Relaxed structures: P63/mmc NiSb(10-10) on Fd-3m C(110)

4 cells of NiSb(10-10) on 9 of C(110), with [1-210] along [1-1-4]; the film is strained by +4.6% and −3.6% in the plane and −0.3% along its normal. The learned potential PET-MAD placed the film on the substrate, for up to three pairs of terminations. DFT then relaxed up to 6 Å on each side of the interface, with the rest of the substrate held and the rest of the film rigid, and the same atoms of each slab alone.

The strained slab of P63/mmc NiSb(10-10) alone (32 Ni and 32 Sb atoms), relaxed in r2SCAN+rVV10:
64
Lattice="2.5165 7.1176 0 -10.0658 3.5588 0 0 0 25.6" pbc="T T F"
Sb -1.354 4.428 6.652
Sb -6.382 6.205 6.652
Sb -0.095 7.986 6.652
Sb -5.126 9.765 6.652
Ni -0.774 2.22 7.843
Ni -3.189 3.075 7.843
Ni -5.806 4 7.843
Ni -8.221 4.854 7.843
Ni 0.486 5.779 7.842
Ni -1.93 6.633 7.843
Ni -4.548 7.559 7.843
Ni -6.963 8.412 7.843
Sb 1.164 3.537 8.761
Sb -3.868 5.317 8.764
Sb 2.423 7.096 8.764
Sb -2.61 8.875 8.761
Sb -1.981 2.648 10.01
Sb -7.013 4.427 10.011
Sb -0.722 6.207 10.01
Sb -5.755 7.986 10.011
Ni -0.081 3.979 11.112
Ni -2.621 4.876 11.113
Ni -5.115 5.758 11.113
Ni -7.654 6.656 11.111
Ni 1.176 7.538 11.113
Ni -1.363 8.435 11.111
Ni -3.856 9.317 11.112
Ni -6.395 10.215 11.113
Sb 0.536 1.759 12.256
Sb -4.497 3.538 12.256
Sb 1.794 5.318 12.256
Sb -3.239 7.097 12.256
Sb -1.352 4.427 13.342
Sb -6.385 6.206 13.342
Sb -0.094 7.986 13.342
Sb -5.126 9.765 13.342
Ni -0.736 2.207 14.482
Ni -3.228 3.088 14.482
Ni -5.769 3.986 14.482
Ni -8.261 4.868 14.482
Ni 0.522 5.766 14.482
Ni -1.97 6.647 14.482
Ni -4.511 7.545 14.482
Ni -7.003 8.426 14.482
Sb 1.165 3.537 15.56
Sb -3.868 5.317 15.56
Sb 2.423 7.096 15.56
Sb -2.61 8.876 15.56
Sb -1.983 2.644 16.801
Sb -7.016 4.424 16.801
Sb -0.725 6.203 16.801
Sb -5.757 7.983 16.801
Ni -0.044 3.961 17.73
Ni -2.664 4.888 17.728
Ni -5.077 5.74 17.73
Ni -7.697 6.668 17.728
Ni 1.214 7.519 17.73
Ni -1.406 8.447 17.728
Ni -3.819 9.299 17.73
Ni -6.439 10.227 17.728
Sb 0.535 1.756 18.941
Sb -4.497 3.535 18.941
Sb 1.794 5.315 18.941
Sb -3.239 7.094 18.941
